Relaxed surfaces of AgMgIn3Bi4 (P-43m)

Miller indices refer to the conventional cell with roughly a = 6.7 Å. A slab's termination, or an adsorbate's site, needn't be the most stable one. Unless it was free, the lattice is the bulk crystal's, which may come from another functional.

A (100) slab (4 Ag, 16 Bi, 12 In and 4 Mg atoms), relaxed in r2SCAN+rVV10 with the first 12 atoms held:
36
Lattice="6.7282 0 0 0 13.4563 0 0 0 27.9163" pbc="T T F"
Bi 1.615 1.615 12.343
Bi 5.113 5.113 12.343
Bi 1.615 8.343 12.343
Bi 5.113 11.841 12.343
Ag 0 0 13.958
In 3.364 3.364 13.958
Ag 0 6.728 13.958
In 3.364 10.092 13.958
Bi 5.113 1.615 15.573
Bi 1.615 5.113 15.573
Bi 5.113 8.343 15.573
Bi 1.615 11.841 15.573
In 5.329 12.113 8.079
Bi 4.826 1.832 8.673
Bi 1.811 11.602 8.684
Bi 1.147 5.581 8.816
Bi 5.585 7.853 8.828
Ag 0.399 0.449 9.814
In 6.684 3.408 10.496
In 3.358 6.731 10.499
In 0.017 10.026 10.532
In 3.351 0.014 10.556
Mg 3.217 3.532 10.577
Mg 3.489 9.952 10.576
Mg 3.239 3.224 17.34
Mg 3.511 10.261 17.339
In 3.37 0.002 17.417
In 6.711 3.298 17.384
In 3.377 6.742 17.36
In 0.044 10.137 17.42
Ag 6.329 7.177 18.102
Bi 1.143 1.125 19.089
Bi 5.581 12.309 19.1
Bi 4.918 4.874 19.232
Bi 1.902 8.56 19.243
In 1.399 5.384 19.837

A (100) slab (2 Ag, 8 Bi, 6 In and 2 Mg atoms), relaxed in r2SCAN+rVV10 with the first 9 atoms held:
18
Lattice="6.7282 0 0 0 6.7282 0 0 0 26.3014" pbc="T T F"
In 3.364 0 10.594
In 0 3.364 10.594
Mg 3.364 3.364 10.594
Bi 5.113 1.615 12.343
Bi 1.615 5.113 12.343
Ag 0 0 13.958
In 3.364 3.364 13.958
Bi 1.615 1.615 15.573
Bi 5.113 5.113 15.573
In 1.39 5.338 8.012
Bi 1.819 1.765 8.664
Bi 4.964 4.909 8.664
Ag 6.276 0.452 9.803
In 0.003 3.37 17.355
In 3.358 6.725 17.355
Mg 3.363 3.365 17.536
Bi 5.211 1.517 19.053
Bi 1.522 5.206 19.07

A (110) slab (3 Ag, 12 Bi, 9 In and 3 Mg atoms), relaxed in r2SCAN+rVV10 with the first 9 atoms held:
27
Lattice="6.7282 0 0 0 9.515 0 0 0 26.4487" pbc="T T F"
In 0 0 11.988
Mg 3.364 0 11.988
Bi 5.113 2.474 11.988
Ag 0 4.758 11.988
Bi 5.113 7.041 11.988
Bi 1.615 4.758 14.271
In 3.364 2.379 14.366
In 3.364 7.136 14.366
Bi 1.615 0 14.461
Bi 5.078 2.459 6.995
Bi 5.078 7.056 6.995
Mg 3.366 4.758 7.392
In 6.513 4.758 8.092
Ag 5.537 0 8.343
Bi 1.549 0 9.428
In 3.512 2.232 9.518
In 3.512 7.283 9.518
Bi 1.953 4.758 9.98
Bi 5.289 2.122 16.609
Bi 5.289 7.393 16.609
Mg 3.535 4.758 16.714
In 6.726 4.758 16.754
Ag 0.654 0 17.157
In 3.036 2.141 18.48
In 3.036 7.374 18.48
Bi 1.702 4.758 19.15
Bi 1.648 0 19.757

A (221) slab (5 Ag, 20 Bi, 15 In and 5 Mg atoms), relaxed in r2SCAN+rVV10 with the first 16 atoms held:
45
Lattice="9.515 0 0 4.7575 14.2726 0 0 0 25.6736" pbc="T T F"
Bi 4.758 5.519 11.043
Bi 9.515 5.456 11.222
Mg 4.758 0 11.715
In 2.379 7.136 11.715
In 7.136 7.136 11.715
Bi 2.284 1.649 12.298
Bi 7.231 1.649 12.298
In 4.758 3.172 12.837
Ag 9.515 3.172 12.837
Bi 4.758 11.862 13.286
Bi 9.515 11.799 13.465
Mg 4.758 6.343 13.958
In 7.136 13.48 13.958
In 11.894 13.48 13.958
Bi 7.231 7.992 14.541
Bi 11.799 7.992 14.541
Mg 9.515 1.214 7.301
Bi 2.396 2.932 7.567
Bi 7.119 2.932 7.567
In 9.515 4.014 8.753
Bi 9.515 13.312 8.802
Bi 4.758 13.172 8.961
Ag 4.758 3.271 9.149
In 2.338 0.634 9.482
In 7.177 0.634 9.482
Mg 9.515 7.926 9.556
Bi 7.098 9.417 9.876
Bi 11.932 9.417 9.876
Ag 4.758 10.854 10.575
In 9.515 10.989 10.619
Ag 4.758 0.854 14.715
In 4.758 9.492 15.092
Ag 9.515 9.834 15.535
Bi 9.515 3.879 15.587
In 2.426 5.394 15.81
In 7.089 5.394 15.81
Bi 4.758 3.653 15.946
Mg 4.758 12.573 16.196
In 9.515 1.281 16.797
Bi 2.715 0.12 16.872
Bi 6.8 0.12 16.872
In 7.393 11.57 17.687
In 11.637 11.57 17.687
Bi 4.758 10.152 17.97
Bi 9.515 9.793 18.341

A (111) slab (3 Ag, 12 Bi, 9 In and 3 Mg atoms), relaxed in r2SCAN+rVV10 with the first 9 atoms held:
27
Lattice="9.515 0 0 4.7575 8.2403 0 0 0 24.1713" pbc="T T F"
Mg 9.515 5.494 11.115
Bi 4.758 2.747 11.969
Bi 9.515 2.637 12.124
Bi 7.041 6.922 12.124
Bi 11.989 6.922 12.124
Ag 0 0 13.057
In 4.758 0 13.057
In 2.379 4.12 13.057
In 7.136 4.12 13.057
Mg 0 0 7.364
Bi 2.433 1.405 8.109
Bi 7.082 1.405 8.109
Bi 4.758 5.431 8.109
Bi 9.515 5.494 8.061
Ag 4.758 2.747 9.028
In 9.515 2.727 9.138
In 7.119 6.877 9.138
In 11.911 6.877 9.138
Ag 9.515 5.494 14.186
Mg 4.758 2.747 14.931
Bi 0 0 15.903
Bi 7.405 4.276 16.154
Bi 11.625 4.276 16.154
Bi 9.515 7.93 16.154
In 2.417 1.396 16.503
In 7.098 1.396 16.503
In 4.758 5.449 16.503
